Relaxed point defects in Sc5Zr3N8 (R-3m)

Each is one defect in a periodic cell, named by the atoms that it adds and removes. Nearby atoms may have rearranged, and its site needn't be the most stable one. Unless it was free, the lattice is the bulk crystal's, which may come from another functional.

One interstitial Ne atom (N32NeSc20Zr12), relaxed in r2SCAN with the lattice free:
65
Lattice="6.4436 3.7202 -5.2591 6.4436 -3.7202 5.2591 0 -7.4404 -5.2591" pbc="T T T"
N 6.441 -1.884 -9.209
Sc 4.977 -2.888 -7.958
Sc 6.45 -0.002 -7.87
N 6.44 -3.733 -6.582
N 9.657 -3.735 -6.574
N 8.056 -0.936 -6.559
N 6.444 1.856 -6.559
N 3.214 -3.934 -6.504
N 5.001 -0.838 -6.504
Zr 1.613 -4.681 -5.256
Zr 4.814 -4.681 -5.256
Zr 8.054 -4.665 -5.278
Zr 11.26 -4.665 -5.278
Zr 6.448 -1.851 -5.256
Zr 4.848 0.921 -5.256
Zr 8.061 0.928 -5.247
Sc 3.214 -1.87 -5.047
N 9.657 -5.591 -4.116
N 3.214 -5.599 -3.936
N 6.43 -5.605 -3.95
N 1.608 -2.798 -3.931
N 4.819 -2.798 -3.931
N 8.056 -2.789 -3.95
N 11.259 -2.789 -3.95
N 3.214 -0.016 -3.931
N 6.442 -0.006 -3.936
N 9.657 0 -3.946
N 4.84 2.782 -3.95
N 8.056 2.774 -3.946
Sc 7.894 -6.608 -2.699
Sc 9.657 -3.555 -2.699
Sc 1.627 -6.528 -2.629
Sc 4.8 -6.528 -2.629
Sc 3.214 -3.745 -2.596
Sc 6.421 -3.722 -2.611
Sc 1.59 -0.933 -2.596
Sc 4.837 -0.933 -2.596
Sc 8.04 -0.916 -2.629
Sc 3.214 1.833 -2.611
Sc 6.454 1.832 -2.629
Sc 9.657 1.85 -2.638
Ne 9.657 -5.591 -1.934
N 6.431 -7.454 -1.323
N 4.815 -4.656 -1.3
N 3.214 -1.87 -1.305
N 6.427 -1.865 -1.3
N 9.657 -1.865 -1.323
N 1.602 0.909 -1.3
N 4.825 0.909 -1.3
N 8.05 0.922 -1.315
N 11.264 0.922 -1.315
N 7.87 -4.559 -1.245
Sc 3.214 -5.573 -0.014
Zr 6.423 -5.571 0.003
Zr 4.81 -2.792 0.012
Zr 8.023 -2.799 0.003
Sc 0.007 -0.019 -0.014
Zr 3.214 -0.027 0.012
Sc 6.42 -0.019 -0.014
Zr 9.657 -0.001 -0.019
N 6.429 -3.727 1.323
N 4.815 -0.946 1.314
N 8.031 -0.938 1.309
Sc 4.831 -4.636 2.63
Sc 6.417 -1.888 2.63
